Relaxed structures from a DFT study of randomly placed Si vacancies in CoSi (P213); 12.0 per 100 lattice sites, or 24% of the Si sites, begun with parallel moments

They can include metastable forms, forms that only their symmetry keeps from distorting, and reference structures, such as a clean host or a free molecule. Many lattices were held, and may come from another functional. Learned potentials proposed many of the starting structures, and made any amorphous part.

A periodic cell (96 Co and 73 Si atoms, net moment 13.1 μB), relaxed in PBEsol with the lattice free:
169
Lattice="0.0009 -8.6785 -8.5978 -0.0016 -8.6118 8.5314 -12.9326 -0.0006 0.0018" pbc="T T T"
Co -7.979 -8.078 -7.954
Co -3.644 -8.029 -7.935
Si -1.481 -7.971 -7.152
Co -9.255 -10.185 -7.074
Co -0.629 -10.17 -7.051
Si -10.08 -7.951 -7.086
Si -5.697 -7.984 -7.013
Co -2.785 -9.245 -5.857
Co -7.077 -9.293 -5.822
Co -11.423 -9.244 -5.819
Si -12.248 -7.103 -5.821
Co -5.901 -11.455 -4.958
Si -4.921 -9.393 -5.008
Si -9.286 -9.284 -4.963
Co -1.56 -7.095 -4.998
Co -10.202 -11.422 -4.908
Co -1.542 -11.409 -4.926
Si -0.722 -9.267 -4.923
Co -10.158 -7.136 -4.862
Co -5.793 -7.19 -4.815
Co -3.707 -7.934 -3.79
Si -2.861 -5.752 -3.766
Co -12.317 -12.353 -3.714
Co -8.032 -12.353 -3.673
Co -3.696 -12.317 -3.721
Si -2.836 -10.077 -3.668
Co -7.981 -7.943 -3.749
Si -7.117 -10.063 -3.64
Si -11.429 -10.031 -3.603
Co -12.44 -7.963 -3.627
Si -11.473 -5.876 -3.58
Si -7.114 -5.822 -3.618
Co -0.687 -5.964 -2.865
Co -4.964 -5.911 -2.877
Si -5.78 -3.712 -2.864
Si -10.136 -3.639 -2.91
Si -10.149 -12.314 -2.772
Si -5.8 -12.3 -2.838
Si -1.462 -12.344 -2.803
Co -9.244 -10.226 -2.787
Co -4.946 -10.204 -2.79
Co -0.617 -10.242 -2.786
Co -9.255 -5.838 -2.787
Co -9.273 -14.476 -2.742
Co -2.801 -13.625 -1.577
Co -7.088 -9.254 -1.59
Co -2.774 -9.275 -1.581
Si -3.643 -7.174 -1.595
Co -2.773 -4.977 -1.633
Co -11.421 -4.924 -1.584
Si -3.546 -2.883 -1.586
Si -7.895 -2.821 -1.559
Si -7.957 -15.811 -1.492
Si -3.604 -15.824 -1.513
Co -11.508 -13.598 -1.474
Co -7.103 -13.584 -1.498
Si -3.617 -11.472 -1.489
Co -11.416 -9.297 -1.51
Si -7.916 -7.162 -1.538
Co -7.008 -4.992 -1.468
Si -12.35 -2.871 -1.5
Si -12.304 -11.524 -1.384
Si -7.942 -11.419 -1.355
Si -9.291 -9.281 -0.757
Si -0.673 -9.253 -0.781
Si -0.72 -4.967 -0.784
Co -10.195 -15.784 -0.655
Co -1.478 -15.694 -0.701
Si -4.992 -13.662 -0.652
Si -5.052 -9.303 -0.703
Co -10.207 -7.116 -0.741
Co -1.544 -7.101 -0.7
Co -5.801 -7.04 -0.689
Si -9.276 -5.006 -0.658
Co -10.161 -2.813 -0.662
Co -5.825 -2.768 -0.675
Si -9.306 -0.691 -0.683
Co -5.821 -15.777 -0.632
Co -10.161 -11.452 -0.572
Co -1.504 -11.493 -0.581
Co -5.842 -11.444 -0.587
Si -4.885 -0.717 -0.625
Si -9.481 -13.651 -0.493
Co -1.583 -2.772 -0.513
Co -3.832 -3.848 0.388
Co -12.283 -16.648 0.525
Co -3.676 -8.055 0.537
Co -3.671 -12.36 0.567
Co -12.293 -8.035 0.578
Co -7.981 -8 0.558
Si -11.469 -5.785 0.577
Si -2.881 -5.833 0.609
Co -12.346 -3.695 0.598
Co -7.99 -3.688 0.583
Si -2.717 -14.389 0.672
Co -8.013 -12.379 0.665
Si -11.44 -1.524 0.681
Si -7.11 -1.505 0.687
Si -7.1 -14.495 0.757
Co -12.294 -12.433 0.77
Si -11.421 -10.258 0.799
Si -2.788 -10.238 0.756
Co -0.487 -14.411 1.291
Co -9.161 -10.141 1.411
Si -5.788 -7.963 1.4
Si -1.515 -7.962 1.404
Si -10.089 -7.928 1.379
Co -0.655 -5.855 1.444
Si -5.801 -3.762 1.353
Co -9.174 -14.576 1.529
Co -4.886 -10.17 1.49
Co -0.606 -10.235 1.506
Co -4.933 -5.892 1.471
Co -9.26 -5.813 1.47
Co -4.862 -1.625 1.515
Co -4.861 -14.49 1.573
Si -5.651 -12.268 1.61
Si -2.64 -2.565 1.656
Co -11.406 -13.539 2.639
Co -2.798 -4.755 2.614
Co -2.778 -13.267 2.691
Si -7.916 -11.428 2.748
Co -11.363 -9.197 2.729
Co -7.094 -9.238 2.701
Co -2.786 -9.199 2.746
Si -7.922 -7.115 2.715
Co -11.43 -4.927 2.707
Co -7.114 -4.95 2.73
Si -12.265 -2.844 2.747
Co -7.009 -13.58 2.797
Si -12.274 -7.112 2.76
Si -8.015 -2.866 2.774
Si -0.668 -13.56 3.415
Si -9.27 -13.641 3.494
Co -10.212 -11.446 3.484
Co -1.555 -11.444 3.523
Si -4.975 -9.291 3.542
Si -0.654 -9.338 3.548
Si -4.925 -4.957 3.496
Si -9.351 -4.912 3.538
Si -0.747 -4.927 3.51
Si -9.236 -9.34 3.574
Co -1.55 -7.104 3.588
Co -10.161 -7.039 3.628
Co -5.849 -7.044 3.614
Co -5.899 -11.331 3.663
Co -3.727 -12.284 4.678
Co -12.363 -12.308 4.792
Co -8.003 -12.329 4.821
Si -11.484 -10.147 4.842
Si -2.874 -5.769 4.811
Si -2.819 -10.175 4.853
Co -12.322 -7.984 4.852
Co -8.021 -7.965 4.875
Co -3.669 -7.996 4.856
Si -7.161 -5.776 4.947
Si -11.497 -5.807 5.023
Co -9.28 -10.153 5.74
Co -0.65 -10.18 5.729
Si -5.812 -8.007 5.667
Si -1.438 -7.913 5.733
Co -4.924 -10.182 5.751
Si -10.15 -7.914 5.757
Co -4.94 -5.854 5.784
Co -0.664 -5.822 5.751
Co -11.436 -9.272 6.995
Co -2.744 -9.262 6.953
Co -7.056 -9.243 7.035
Si -0.69 -9.273 7.868

A periodic cell (96 Co and 73 Si atoms, net moment 18.8 μB), relaxed in PBEsol with the lattice free:
169
Lattice="4.3055 -8.6181 4.304 12.8921 4.2836 -0.0266 -0.0285 4.2892 12.9007" pbc="T T T"
Co 4.834 0.573 0.531
Si 10.033 2.826 0.573
Si 2.778 0.637 1.418
Si 7.029 0.624 1.379
Si 11.354 0.565 1.402
Co 7.924 2.708 1.497
Co 12.255 2.704 1.486
Co 3.626 -1.545 1.59
Si 9.194 -2.95 2.739
Co 5.746 -0.659 2.699
Co 10.053 -0.71 2.729
Co 14.419 -0.69 2.755
Co 1.497 -0.63 2.756
Si 9.201 1.392 2.785
Si 13.558 1.462 2.844
Co 10.089 3.619 2.751
Si 4.919 -2.863 2.91
Si 4.862 1.405 2.889
Co 7.017 -2.842 3.617
Co 11.339 -2.8 3.646
Co 15.666 -2.738 3.609
Si 7.796 -0.761 3.63
Si 12.191 -0.716 3.603
Si 12.197 3.539 3.607
Si 7.877 3.565 3.635
Co 2.725 -2.738 3.73
Co 6.975 1.472 3.684
Co 11.302 1.457 3.665
Si 3.526 -0.654 3.77
Co 2.699 1.519 3.83
Si 9.929 -5.872 4.842
Co 4.889 -8.02 4.914
Si 5.714 -5.784 4.879
Co 9.165 -3.75 4.867
Co 4.826 -3.739 4.941
Co 13.51 -3.712 4.895
Si 14.414 -1.471 4.947
Co 0.61 0.458 4.924
Co 9.136 0.567 4.906
Co 13.455 0.588 4.906
Si 10.032 -1.525 4.951
Si 10.018 2.725 5.045
Co 4.818 0.603 5.126
Si 5.743 2.769 5.086
Si 11.392 -3.758 5.674
Si 15.71 -3.714 5.678
Si 7.048 -3.646 5.691
Si 2.701 -3.514 5.806
Co 7.95 -1.568 5.826
Co 12.254 -1.591 5.823
Co 3.768 -1.502 5.843
Si 7.061 0.637 5.85
Si 11.383 0.666 5.849
Co 12.269 2.719 5.789
Si 11.476 4.974 5.806
Co 7.922 -5.885 5.887
Co 3.67 -5.845 5.865
Co 7.915 2.726 5.881
Co 3.715 2.864 5.96
Si 1.963 1.519 6.273
Co 1.556 -0.743 6.85
Co 5.81 -4.932 7.046
Co 10.074 -4.985 7.06
Si 9.236 -2.878 7.105
Si 13.559 -2.872 7.11
Si 5.019 -2.762 7.131
Co 10.074 -0.654 7.079
Co 14.426 -0.648 7.089
Co 10.157 3.677 7.065
Si 4.981 -7.113 7.195
Co 5.761 -0.573 7.154
Co 5.748 3.553 7.265
Si 3.573 -0.298 7.737
Si 12.33 3.614 7.838
Si 12.208 -0.661 7.937
Si 7.866 -0.63 7.935
Si 3.676 -4.967 7.964
Si 7.818 -5.013 8.034
Co 7.06 -2.763 7.991
Co 11.344 -2.836 7.998
Co 15.664 -2.811 7.981
Co 2.828 -2.704 7.972
Co 11.417 1.485 8.014
Co 6.872 1.654 8.025
Co 11.376 5.85 7.969
Co 3.311 2.03 8.149
Si 14.363 2.86 9.118
Co 4.972 -3.663 9.235
Co 9.226 -3.696 9.237
Co 13.508 -3.749 9.233
Co 9.211 0.628 9.166
Co 5.034 0.672 9.186
Co 13.524 0.657 9.183
Si 10.002 2.774 9.168
Co 9.178 4.907 9.196
Co 13.594 5.003 9.172
Si 14.389 -1.483 9.274
Si 10.088 -1.443 9.308
Si 1.562 2.884 9.254
Si 7.046 4.853 9.949
Co 3.767 -1.412 10.014
Si 15.776 0.687 10.035
Co 12.251 2.752 10.048
Si 11.448 4.972 10.028
Si 7.096 -3.613 10.112
Co 12.267 -1.586 10.129
Co 16.738 -1.593 10.134
Co 7.926 -1.515 10.121
Si 7.111 0.631 10.124
Si 2.946 0.795 10.125
Co 7.936 2.724 10.097
Co 12.3 7.127 10.132
Si 11.392 -3.75 10.181
Co 3.786 2.913 10.435
Co 14.455 -0.645 11.343
Co 5.767 3.599 11.255
Co 10.1 3.664 11.294
Co 14.427 3.681 11.291
Co 5.917 -4.944 11.42
Si 9.171 -2.872 11.44
Si 13.532 -2.9 11.441
Si 5.048 -2.756 11.401
Co 10.076 -0.673 11.401
Si 9.266 1.424 11.402
Si 13.504 1.428 11.36
Co 1.626 3.675 11.388
Si 9.201 5.815 11.406
Si 13.565 5.815 11.421
Co 5.861 -0.575 11.517
Co 6.941 5.754 12.137
Si 3.661 -0.679 12.189
Si 12.157 -0.658 12.166
Si 16.596 -0.693 12.229
Co 6.962 1.473 12.247
Co 15.685 1.498 12.21
Si 7.928 3.523 12.213
Si 12.157 3.553 12.211
Co 11.354 5.78 12.223
Co 11.326 -2.788 12.256
Co 2.812 1.543 12.31
Co 11.318 1.493 12.274
Co 7.104 -2.466 12.371
Si 5.539 2.749 13.392
Co 9.191 -3.862 13.479
Co 4.983 -3.623 13.506
Co 9.148 0.514 13.48
Co 4.89 0.552 13.544
Co 13.475 0.563 13.502
Si 1.424 2.814 13.522
Co 13.496 4.84 13.506
Co 9.144 4.897 13.476
Si 9.893 -1.61 13.577
Si 14.393 -1.47 13.604
Si 14.396 2.71 13.573
Si 7.053 0.458 14.271
Si 11.309 0.658 14.347
Si 7.168 -3.564 14.379
Co 3.688 -1.576 14.404
Co 12.187 -1.572 14.408
Co 7.849 2.689 14.384
Co 12.265 2.701 14.405
Si 2.829 0.615 14.462
Co 8.035 -1.506 14.86
Co 5.687 -0.759 15.579
Si 4.834 -2.988 15.703
Co 10.188 -0.733 15.669
Co 14.589 -0.636 15.668
Si 13.519 1.321 15.69
Co 7.029 -2.731 16.549

A periodic cell (96 Co and 73 Si atoms, net moment 20.7 μB), relaxed in PBEsol with the lattice free:
169
Lattice="-0.0106 -8.6093 -8.5961 0.002 -8.6493 8.6361 -12.9048 -4.3212 0.0006" pbc="T T T"
Co -12.287 -12.317 -7.967
Si -2.871 -10.073 -7.924
Co -9.279 -10.183 -7.057
Co -4.985 -10.184 -7.065
Co -0.644 -10.198 -7.075
Si -1.488 -7.933 -7.093
Co -7.128 -9.239 -5.919
Co -11.397 -13.595 -5.824
Co -7.111 -13.576 -5.821
Si -12.128 -11.45 -5.76
Si -3.637 -11.511 -5.803
Co -2.808 -9.219 -5.816
Si -7.993 -11.422 -5.712
Si -3.691 -7.004 -5.664
Si -4.967 -13.667 -4.987
Si -9.34 -13.559 -4.951
Si -5.092 -9.268 -4.99
Si -0.676 -9.302 -4.957
Co -5.872 -11.404 -4.927
Co -1.557 -11.43 -4.939
Si -9.303 -9.299 -4.933
Co -5.87 -7.079 -4.949
Co -1.535 -7.067 -4.87
Co -10.143 -11.394 -4.698
Co -12.274 -16.641 -3.65
Co -12.282 -12.333 -3.665
Co -3.702 -12.338 -3.683
Co -3.694 -8.023 -3.666
Si -11.388 -14.402 -3.578
Si -7.17 -14.449 -3.575
Co -8.046 -12.29 -3.613
Si -2.829 -10.116 -3.612
Co -12.225 -8.026 -3.626
Co -8.003 -8.033 -3.627
Si -1.457 -12.307 -2.862
Co -9.221 -14.528 -2.759
Si -5.849 -12.178 -2.826
Co -9.31 -10.162 -2.797
Co -0.644 -10.149 -2.759
Si -5.834 -7.951 -2.822
Si -1.448 -7.905 -2.753
Si -10.142 -7.846 -2.774
Co -9.154 -5.846 -2.754
Co -4.858 -5.831 -2.815
Si -9.956 -16.634 -2.672
Co -4.928 -14.462 -2.731
Co -0.619 -14.511 -2.738
Co -4.924 -10.14 -2.744
Co -0.593 -5.796 -2.681
Si -1.413 -3.675 -2.724
Co -11.486 -9.232 -1.574
Co -11.366 -17.898 -1.49
Co -7.245 -17.749 -1.483
Co -11.368 -13.559 -1.499
Co -2.778 -13.559 -1.51
Co -7.079 -13.514 -1.517
Si -12.207 -11.491 -1.519
Si -7.965 -11.366 -1.464
Co -7.156 -9.187 -1.504
Co -2.75 -9.211 -1.505
Si -3.57 -7.084 -1.497
Co -7.058 -4.903 -1.515
Si -3.63 -2.866 -1.499
Si -3.643 -15.769 -1.417
Si -12.242 -15.722 -1.433
Si -3.625 -11.425 -1.426
Co -2.636 -4.979 -1.361
Si -9.271 -13.593 -0.739
Si -9.319 -9.285 -0.676
Si -9.237 -4.965 -0.674
Si -4.917 -5.044 -0.673
Co -5.893 -2.797 -0.67
Si -5.115 -17.9 -0.567
Co -10.128 -15.702 -0.569
Co -5.874 -15.726 -0.564
Co -1.521 -15.733 -0.574
Si -5.02 -13.594 -0.604
Si -0.67 -13.623 -0.644
Co -10.187 -11.387 -0.583
Co -1.529 -11.411 -0.586
Co -5.86 -11.344 -0.569
Si -5.001 -9.263 -0.609
Co -10.112 -7.088 -0.629
Co -5.845 -7.106 -0.647
Co -1.561 -2.75 -0.606
Co -1.465 -6.957 -0.467
Co -8.035 -16.602 0.543
Si -7.281 -18.745 0.6
Co -12.281 -16.651 0.644
Co -12.426 -12.34 0.63
Co -8.045 -12.304 0.607
Co -12.294 -8.039 0.551
Co -7.925 -8.039 0.587
Co -3.621 -7.878 0.609
Si -11.408 -5.809 0.649
Si -7.166 -5.818 0.618
Co -3.69 -3.688 0.615
Si -11.352 -18.772 0.693
Co -3.746 -16.596 0.71
Si -11.47 -14.419 0.702
Si -7.162 -14.439 0.716
Co -3.692 -12.315 0.664
Si -11.612 -10.184 0.7
Si -2.553 -9.841 0.69
Co -8.021 -3.679 0.683
Si -2.866 -14.431 0.754
Si -1.497 -3.84 1.359
Si -5.815 -3.664 1.448
Si -10.121 -16.618 1.506
Si -10.136 -12.213 1.53
Co -9.226 -10.175 1.503
Co -4.773 -10.128 1.539
Si -10.097 -8.01 1.452
Si -5.727 -7.981 1.49
Co -0.848 -6.037 1.547
Co -4.91 -5.864 1.516
Co -9.254 -14.474 1.573
Co -0.583 -14.497 1.585
Co -5.011 -14.381 1.638
Si -1.418 -12.249 1.567
Si -5.936 -12.098 1.555
Co -0.546 -10.22 1.62
Co -9.239 -5.904 1.562
Co -7.061 -9.355 2.694
Co -2.776 -5.113 2.686
Si -7.922 -15.812 2.819
Co -2.7 -13.564 2.831
Co -11.382 -13.488 2.807
Co -7.105 -13.541 2.849
Co -11.391 -9.3 2.758
Co -2.671 -9.17 2.838
Si -12.283 -7.253 2.832
Si -7.928 -7.222 2.798
Co -11.404 -17.872 2.865
Si -3.638 -11.529 2.883
Co -1.505 -7.163 3.466
Si -9.25 -9.433 3.607
Si -4.922 -9.261 3.616
Co -10.186 -15.734 3.699
Si -9.316 -13.644 3.71
Co -10.171 -11.471 3.694
Co -5.793 -11.388 3.703
Si -0.529 -9.428 3.659
Co -10.135 -7.161 3.702
Co -5.842 -7.113 3.679
Si -0.636 -13.644 3.763
Co -1.523 -11.451 3.758
Co -12.216 -12.353 4.901
Co -7.936 -12.331 4.91
Si -11.48 -10.13 4.911
Co -7.977 -8.078 4.875
Si -2.763 -5.861 4.866
Co -3.623 -12.381 4.982
Si -7.144 -10.193 5.024
Si -2.796 -10.129 5.007
Co -3.666 -8.003 4.983
Si -7.079 -14.458 5.051
Si -1.433 -7.994 5.722
Si -10.013 -12.346 5.802
Si -5.757 -12.32 5.754
Co -0.537 -10.234 5.841
Si -5.841 -7.947 5.837
Co -9.228 -10.226 5.868
Co -4.922 -10.152 5.889
Co -11.353 -13.609 7.07
Co -2.768 -9.253 7.105
Si -12.121 -11.49 7.156
Si -0.6 -9.385 7.925
Co -9.91 -11.35 8.002
